Relaxed surfaces of Pt2Y2O7 (Fd-3m)

Miller indices refer to the conventional cell with roughly a = 10.2 Å. A slab's termination, or an adsorbate's site, needn't be the most stable one. Unless it was free, the lattice is the bulk crystal's, which may come from another functional.

A (111) slab (28 O, 8 Pt and 8 Y atoms), relaxed in r2SCAN with the first 19 atoms held:
44
Lattice="7.2021 0 0 -3.601 6.2372 0 0 0 25.5908" pbc="T T F"
O -1.801 5.198 10.383
Y 1.801 1.04 11.118
Pt 5.402 1.04 11.118
Y 0 4.158 11.118
Y 3.601 4.158 11.118
O 1.801 3.119 11.853
O 3.854 0.146 12.06
O 6.949 0.146 12.06
O 5.402 2.826 12.06
O 1.801 0.747 13.53
O -0.253 4.304 13.53
O 3.854 4.304 13.53
Pt 0 0 14.059
Pt 3.601 0 14.059
Pt -1.801 3.119 14.059
Y 1.801 3.119 14.059
O -0.253 1.933 14.587
O 3.854 1.933 14.587
O 1.801 5.49 14.587
O 3.871 0.156 7.634
O 6.932 0.156 7.634
O 5.402 2.807 7.634
Pt -0.045 2.053 8.199
Pt 3.646 2.053 8.199
Y -1.801 5.198 8.191
Pt 1.801 5.25 8.199
O 1.801 1.293 8.708
O 0.22 4.031 8.708
O 3.381 4.031 8.708
O -0.244 1.938 10.214
O 3.845 1.938 10.214
O 1.801 5.479 10.214
O -1.801 3.419 16.014
O -3.341 6.087 16.014
O -0.26 6.087 16.014
O 1.801 3.119 16.236
Y -0.014 2.071 17.036
Y 3.615 2.071 17.036
Pt -1.801 5.198 16.993
Y 1.801 5.213 17.036
O 5.402 1.04 17.683
O 1.801 0.758 17.863
O -0.244 4.299 17.863
O 3.845 4.299 17.863

A (110) slab (42 O, 12 Pt and 12 Y atoms), relaxed in r2SCAN:
66
Lattice="7.2021 0 0 0 10.1853 0 0 0 26.1031" pbc="T T F"
Y 1.801 8.018 7.743
O 0.265 1.178 7.878
O 3.336 1.178 7.878
O 3.718 8.752 8.009
O 7.085 8.752 8.009
Pt 1.801 2.061 8.193
O 1.801 6.368 9.221
O 1.801 3.494 9.4
O 5.402 3.893 9.413
Pt 3.63 10.127 9.421
Pt 7.173 10.127 9.421
O 5.402 0.78 9.535
O 5.402 6.611 9.531
O 1.801 9.29 9.568
Y 3.73 5.216 9.665
Y 7.073 5.216 9.665
O 0.25 1.306 11.011
O 3.351 1.306 11.011
O 3.865 8.912 10.99
O 6.938 8.912 10.99
Y 5.402 2.474 11.097
Y 1.801 7.699 11.243
Pt 1.801 2.589 11.273
Pt 5.402 7.658 11.265
O 0.253 3.865 11.501
O 3.348 3.865 11.501
O 3.815 6.434 11.56
O 6.988 6.434 11.56
Y 3.629 0.057 13.052
Y 7.175 0.057 13.052
O 5.402 1.34 13.052
O 1.801 1.687 13.052
O 5.402 4.212 13.052
Pt 3.603 5.114 13.052
Pt 7.2 5.114 13.052
O 1.801 6.017 13.052
O 5.402 8.643 13.052
O 1.801 8.936 13.052
O 3.815 6.434 14.543
O 6.988 6.434 14.543
O 0.253 3.865 14.603
O 3.348 3.865 14.603
Pt 1.801 2.589 14.83
Pt 5.402 7.658 14.838
Y 1.801 7.699 14.86
Y 5.402 2.474 15.006
O 0.25 1.306 15.092
O 3.351 1.306 15.092
O 3.865 8.912 15.113
O 6.938 8.912 15.113
Y 3.73 5.216 16.438
Y 7.073 5.216 16.438
O 1.801 9.29 16.535
O 5.402 0.78 16.568
O 5.402 6.611 16.572
O 1.801 3.494 16.703
O 5.402 3.893 16.69
Pt 3.63 10.127 16.682
Pt 7.173 10.127 16.682
O 1.801 6.368 16.882
Pt 1.801 2.061 17.91
O 3.718 8.752 18.094
O 7.085 8.752 18.094
O 0.265 1.178 18.225
O 3.336 1.178 18.225
Y 1.801 8.018 18.36

A (331) slab (70 O, 20 Pt and 20 Y atoms), relaxed in r2SCAN with the first 46 atoms held:
110
Lattice="7.2021 0 0 3.601 15.6965 0 0 0 28.7358" pbc="T T F"
O 3.854 9.029 11.994
O 6.949 9.029 11.994
O 5.402 0.89 12.323
Pt 0 0 12.533
Pt 3.601 0 12.533
Y 1.801 7.848 12.533
Pt 5.402 7.848 12.533
O 5.402 14.806 12.743
O 3.854 6.667 13.072
O 6.949 6.667 13.072
O 9.003 12.328 13.327
O 5.402 11.979 13.409
O 3.348 1.594 13.747
O 7.456 1.594 13.747
Pt 1.801 2.891 13.701
Y 5.402 2.891 13.701
O 3.348 4.189 13.656
O 7.456 4.189 13.656
Y 3.601 10.74 13.701
Y 7.202 10.74 13.701
O 9.003 9.501 13.994
O 5.402 9.152 14.076
O 7.456 14.812 14.331
O 10.55 14.812 14.331
O 1.801 6.673 14.66
Pt 3.601 5.783 14.87
Pt 7.202 5.783 14.87
Y 5.402 13.631 14.87
Pt 9.003 13.631 14.87
O 5.402 4.893 15.08
O 3.348 12.45 15.409
O 7.456 12.45 15.409
O 5.402 2.065 15.746
O 1.801 2.414 15.664
Y 3.601 0.826 16.038
Y 7.202 0.826 16.038
Pt 5.402 8.674 16.038
Y 9.003 8.674 16.038
O 3.854 9.972 15.993
O 6.949 9.972 15.993
O 3.854 7.377 16.084
O 6.949 7.377 16.084
O 5.402 15.283 16.33
O 9.003 14.935 16.412
O 3.348 4.899 16.668
O 7.456 4.899 16.668
O 3.9 6.483 7.654
O 6.903 6.483 7.654
O 1.801 5.266 8.088
Pt 5.402 7.581 8.217
Pt 3.618 4.711 8.437
Pt 7.185 4.711 8.437
O 5.402 4.075 8.731
Y 1.8 7.377 8.825
O 3.826 8.653 8.805
O 6.977 8.653 8.805
O 3.379 3.153 9.678
O 7.424 3.153 9.678
O 5.402 10.876 9.982
Pt 3.655 9.959 10.213
Pt 7.148 9.959 10.213
Y 5.402 2.076 10.253
Pt 1.801 2.101 10.354
O 9.003 9.085 10.419
O 0.276 0.942 10.788
O 3.325 0.942 10.788
O 1.801 6.301 10.87
O 5.402 6.47 11.033
Y 3.653 5.052 11.422
Y 7.15 5.052 11.422
Y 5.402 12.826 11.394
O 3.331 14.077 11.358
O 7.472 14.077 11.358
O 3.384 11.537 11.492
O 7.419 11.537 11.492
Pt 9.003 12.852 11.468
O 5.402 3.681 11.647
O 1.801 3.47 11.752
O 5.401 12.44 16.984
Pt 1.801 3.715 17.241
Pt 3.6 11.545 17.186
Pt 7.202 11.545 17.186
Y 5.402 3.71 17.297
O 9.002 10.665 17.399
O 3.344 2.602 17.692
O 7.459 2.602 17.693
O 5.402 8.19 17.957
O 1.8 7.837 18.05
O 7.457 15.636 18.319
O 10.548 15.635 18.32
Y 3.61 6.565 18.415
Y 7.193 6.565 18.415
O 3.337 13.104 18.383
O 7.464 13.105 18.381
Pt 9.002 14.449 18.386
Y 5.401 14.493 18.454
O 5.402 5.371 18.649
O 1.801 5.057 18.726
O 3.846 10.622 18.936
O 6.956 10.624 18.937
Pt 5.401 9.44 19.533
Y 9.002 9.433 19.606
O 3.845 8.288 20.018
O 6.959 8.289 20.019
O 9 13.878 20.288
O 5.402 13.546 20.386
Y 3.593 12.299 20.509
Y 7.215 12.304 20.508
O 5.399 10.757 20.984
O 9.003 11.117 20.966

A (211) slab (70 O, 20 Pt and 20 Y atoms), relaxed in r2SCAN with the first 40 atoms held:
110
Lattice="7.2021 0 0 0 17.6414 0 0 0 25.6953" pbc="T T F"
O 0.253 11.233 10.915
O 3.348 11.233 10.915
O 0.253 15.643 10.915
O 3.348 15.643 10.915
O 5.402 3.882 11.515
O 5.402 17.113 11.515
O 1.801 3.675 11.808
Y 1.801 5.88 11.808
Pt 5.402 5.88 11.808
O 1.801 8.086 11.808
Pt 1.801 14.701 11.808
Y 5.402 14.701 11.808
O 5.402 7.879 12.101
O 5.402 12.289 12.101
O 0.253 0.528 12.701
O 3.348 0.528 12.701
O 0.253 13.759 12.701
O 3.348 13.759 12.701
Y 0 2.94 12.848
Y 3.601 2.94 12.848
Pt 0 11.761 12.848
Pt 3.601 11.761 12.848
O 3.854 5.352 12.994
O 6.949 5.352 12.994
O 3.854 9.763 12.994
O 6.949 9.763 12.994
O 1.801 11.233 13.595
O 1.801 15.643 13.595
Pt 1.801 0 13.887
Y 5.402 0 13.887
O 5.402 2.205 13.887
Y 1.801 8.821 13.887
Pt 5.402 8.821 13.887
O 5.402 15.436 13.887
O 1.801 1.998 14.18
O 1.801 6.409 14.18
O 3.854 7.879 14.78
O 6.949 7.879 14.78
O 3.854 12.289 14.78
O 6.949 12.289 14.78
O 1.801 15.069 7.54
Y 5.402 8.359 7.794
O 5.402 1.982 7.933
O 5.402 6.086 7.962
Pt 5.402 0.225 8.324
O 0.065 7.762 8.558
O 3.536 7.762 8.558
O 0.156 12.297 8.596
O 3.445 12.297 8.596
Y 0.207 14.525 8.714
Y 3.394 14.525 8.714
Pt 3.659 5.781 8.834
Pt 7.144 5.781 8.834
O 3.786 3.829 8.893
O 7.017 3.829 8.893
O 3.848 17.078 8.85
O 6.955 17.078 8.85
O 5.402 9.628 9.498
O 1.801 9.801 9.459
O 1.801 5.325 9.55
O 5.402 14.113 9.635
Pt 5.402 2.939 9.706
Pt 1.801 11.757 9.736
Y 5.402 11.864 9.737
Y 1.801 2.896 9.758
O 1.801 0.619 10.149
O 1.801 13.758 10.068
O 3.858 1.997 10.64
O 6.945 1.997 10.64
Y 0.095 8.927 10.599
Y 3.506 8.927 10.599
O 3.85 6.434 10.671
O 6.953 6.434 10.671
Pt 0.029 17.627 10.792
Pt 3.572 17.627 10.792
Y 0.047 14.602 14.942
Y 3.554 14.602 14.942
Pt 3.607 5.904 14.968
Pt 7.196 5.904 14.968
O 0.263 17.117 15.028
O 3.338 17.117 15.028
O 0.262 3.904 15.095
O 3.339 3.904 15.095
O 5.402 9.786 15.629
O 5.402 5.267 15.681
Y 5.402 2.842 15.932
O 1.801 13.881 15.912
Pt 1.801 3.007 16.032
O 1.801 9.435 16.045
Y 1.801 11.749 16.029
Pt 5.402 11.754 16.013
O 5.402 0.51 16.179
O 5.402 13.767 16.264
O 0.203 2.037 16.81
O 3.398 2.037 16.81
Pt 0.104 0.09 16.947
Pt 3.497 0.09 16.947
O 0.096 6.544 16.894
O 3.505 6.544 16.894
Y 3.734 8.916 16.877
Y 7.069 8.916 16.877
O 3.787 11.159 17.127
O 7.016 11.159 17.127
O 3.701 15.742 17.133
O 7.102 15.742 17.133
O 1.801 4.102 17.516
Pt 5.402 15.325 17.709
Y 5.402 6.145 17.789
O 1.801 17.514 17.811
O 5.402 8.179 18.147
